Relaxed structures from a DFT study of Cr on Ru's site in Ru (P63/mmc)

They can include metastable forms and reference structures, such as a clean host or a free molecule. Learned potentials proposed many of the starting structures, and made any amorphous part.

A periodic cell (CrRu215, net moment 0.9 μB), relaxed in r2SCAN:
216
Lattice="12.1703 -7.0265 0 0 -14.0531 0 0 0 -17.0541" pbc="T T T"
Ru 9.474 -19.513 -15.988
Ru 5.409 -17.175 -15.988
Ru 8.115 -17.177 -15.988
Ru 10.818 -17.185 -15.988
Ru 4.056 -14.833 -15.988
Ru 6.76 -14.835 -15.988
Ru 9.466 -14.835 -15.988
Cr 0 -12.492 -15.988
Ru 2.697 -12.487 -15.988
Ru 5.407 -12.491 -15.988
Ru 8.114 -12.492 -15.988
Ru 10.819 -12.492 -15.988
Ru 1.352 -10.159 -15.988
Ru 4.056 -10.15 -15.988
Ru 6.761 -10.148 -15.988
Ru 9.467 -10.148 -15.988
Ru 0 -7.808 -15.988
Ru 2.704 -7.809 -15.988
Ru 5.41 -7.808 -15.988
Ru 8.114 -7.807 -15.988
Ru 10.826 -7.803 -15.988
Ru 1.351 -5.466 -15.988
Ru 4.057 -5.465 -15.988
Ru 6.763 -5.465 -15.988
Ru 0 -3.121 -15.988
Ru 2.703 -3.122 -15.988
Ru 1.344 -0.776 -15.988
Ru 10.827 -20.294 -13.863
Ru 9.468 -17.958 -13.859
Ru 5.408 -15.614 -13.856
Ru 8.114 -15.615 -13.857
Ru 10.819 -15.616 -13.857
Ru 1.344 -13.267 -13.863
Ru 4.056 -13.272 -13.857
Ru 6.762 -13.272 -13.857
Ru 9.466 -13.272 -13.857
Ru 0 -10.94 -13.863
Ru 2.702 -10.932 -13.859
Ru 5.409 -10.93 -13.857
Ru 8.113 -10.931 -13.857
Ru 10.818 -10.93 -13.857
Ru 1.352 -8.589 -13.857
Ru 4.057 -8.588 -13.857
Ru 6.763 -8.587 -13.856
Ru 9.466 -8.587 -13.857
Ru 0 -6.247 -13.856
Ru 2.705 -6.245 -13.857
Ru 5.409 -6.246 -13.857
Ru 8.115 -6.246 -13.857
Ru 1.352 -3.903 -13.857
Ru 4.057 -3.904 -13.857
Ru 6.762 -3.904 -13.857
Ru 0 -1.559 -13.859
Ru 2.704 -1.56 -13.857
Ru 9.466 -19.516 -11.724
Ru 8.114 -17.176 -11.726
Ru 10.817 -17.177 -11.724
Ru 4.056 -14.833 -11.725
Ru 6.761 -14.834 -11.725
Ru 9.466 -14.834 -11.725
Ru 0 -12.492 -11.735
Ru 2.704 -12.49 -11.724
Ru 5.409 -12.491 -11.725
Ru 8.114 -12.492 -11.725
Ru 10.819 -12.492 -11.725
Ru 1.354 -10.151 -11.724
Ru 4.056 -10.15 -11.726
Ru 6.761 -10.149 -11.725
Ru 9.466 -10.15 -11.725
Ru 0 -7.808 -11.725
Ru 2.705 -7.807 -11.725
Ru 5.41 -7.808 -11.725
Ru 8.114 -7.807 -11.725
Ru 10.82 -7.808 -11.724
Ru 1.352 -5.465 -11.725
Ru 4.057 -5.465 -11.725
Ru 6.761 -5.465 -11.725
Ru 0 -3.122 -11.726
Ru 2.704 -3.123 -11.725
Ru 5.409 -3.122 -11.725
Ru 1.351 -0.781 -11.724
Ru 9.467 -17.957 -9.596
Ru 5.409 -15.614 -9.593
Ru 8.114 -15.615 -9.593
Ru 10.818 -15.614 -9.593
Ru 1.352 -13.272 -9.595
Ru 4.057 -13.272 -9.593
Ru 6.761 -13.273 -9.593
Ru 9.466 -13.272 -9.593
Ru 0 -10.931 -9.595
Ru 2.703 -10.931 -9.596
Ru 5.409 -10.93 -9.593
Ru 8.113 -10.93 -9.593
Ru 10.818 -10.93 -9.593
Ru 1.353 -8.588 -9.593
Ru 4.057 -8.588 -9.593
Ru 6.762 -8.588 -9.593
Ru 9.466 -8.588 -9.593
Ru 0 -6.246 -9.593
Ru 2.704 -6.246 -9.593
Ru 5.409 -6.246 -9.593
Ru 8.113 -6.246 -9.593
Ru 10.819 -6.245 -9.595
Ru 1.352 -3.903 -9.593
Ru 4.057 -3.903 -9.593
Ru 6.761 -3.904 -9.593
Ru 0 -1.56 -9.596
Ru 2.705 -1.562 -9.593
Ru 8.114 -17.176 -7.461
Ru 10.817 -17.177 -7.461
Ru 4.057 -14.834 -7.461
Ru 6.761 -14.834 -7.461
Ru 9.466 -14.834 -7.461
Ru 0 -12.492 -7.461
Ru 2.704 -12.491 -7.461
Ru 5.409 -12.492 -7.461
Ru 8.114 -12.492 -7.461
Ru 10.818 -12.492 -7.461
Ru 1.353 -10.15 -7.461
Ru 4.056 -10.15 -7.461
Ru 6.761 -10.149 -7.461
Ru 9.466 -10.149 -7.461
Ru 0 -7.807 -7.461
Ru 2.704 -7.807 -7.461
Ru 5.409 -7.807 -7.461
Ru 8.114 -7.807 -7.461
Ru 10.819 -7.808 -7.461
Ru 1.352 -5.465 -7.461
Ru 4.057 -5.465 -7.461
Ru 6.761 -5.465 -7.461
Ru 9.466 -5.464 -7.461
Ru 0 -3.122 -7.461
Ru 2.705 -3.123 -7.461
Ru 5.409 -3.123 -7.461
Ru 1.351 -0.781 -7.461
Ru 9.467 -17.957 -5.327
Ru 5.409 -15.614 -5.33
Ru 8.114 -15.615 -5.329
Ru 10.818 -15.614 -5.33
Ru 1.352 -13.272 -5.328
Ru 4.057 -13.272 -5.33
Ru 6.761 -13.273 -5.329
Ru 9.466 -13.272 -5.329
Ru 0 -10.931 -5.328
Ru 2.703 -10.931 -5.327
Ru 5.409 -10.93 -5.329
Ru 8.113 -10.93 -5.329
Ru 10.818 -10.93 -5.329
Ru 1.353 -8.588 -5.33
Ru 4.057 -8.588 -5.329
Ru 6.762 -8.588 -5.33
Ru 9.466 -8.588 -5.33
Ru 0 -6.246 -5.33
Ru 2.704 -6.246 -5.329
Ru 5.409 -6.246 -5.329
Ru 8.113 -6.246 -5.33
Ru 10.819 -6.245 -5.328
Ru 1.352 -3.903 -5.329
Ru 4.057 -3.903 -5.329
Ru 6.761 -3.904 -5.329
Ru 0 -1.56 -5.327
Ru 2.705 -1.562 -5.33
Ru 9.466 -19.516 -3.199
Ru 8.114 -17.176 -3.197
Ru 10.817 -17.177 -3.199
Ru 4.056 -14.833 -3.197
Ru 6.761 -14.834 -3.198
Ru 9.466 -14.834 -3.198
Ru 0 -12.492 -3.187
Ru 2.704 -12.49 -3.199
Ru 5.409 -12.491 -3.198
Ru 8.114 -12.492 -3.197
Ru 10.819 -12.492 -3.198
Ru 1.354 -10.151 -3.199
Ru 4.056 -10.15 -3.197
Ru 6.761 -10.149 -3.198
Ru 9.466 -10.15 -3.198
Ru 0 -7.808 -3.197
Ru 2.705 -7.807 -3.198
Ru 5.41 -7.808 -3.198
Ru 8.114 -7.807 -3.197
Ru 10.82 -7.808 -3.199
Ru 1.352 -5.465 -3.198
Ru 4.057 -5.465 -3.197
Ru 6.761 -5.465 -3.198
Ru 0 -3.122 -3.197
Ru 2.704 -3.123 -3.198
Ru 5.409 -3.122 -3.198
Ru 1.351 -0.781 -3.199
Ru 10.827 -20.294 -1.059
Ru 9.468 -17.958 -1.063
Ru 5.408 -15.614 -1.066
Ru 8.114 -15.615 -1.066
Ru 10.819 -15.616 -1.065
Ru 1.344 -13.267 -1.059
Ru 4.056 -13.272 -1.065
Ru 6.762 -13.272 -1.066
Ru 9.466 -13.272 -1.066
Ru 0 -10.94 -1.059
Ru 2.702 -10.932 -1.063
Ru 5.409 -10.93 -1.066
Ru 8.113 -10.931 -1.066
Ru 10.818 -10.93 -1.066
Ru 1.352 -8.589 -1.065
Ru 4.057 -8.588 -1.066
Ru 6.763 -8.587 -1.066
Ru 9.466 -8.587 -1.065
Ru 0 -6.247 -1.066
Ru 2.705 -6.245 -1.066
Ru 5.409 -6.246 -1.066
Ru 8.115 -6.246 -1.065
Ru 1.352 -3.903 -1.066
Ru 4.057 -3.904 -1.066
Ru 6.762 -3.904 -1.066
Ru 0 -1.559 -1.063
Ru 2.704 -1.56 -1.065
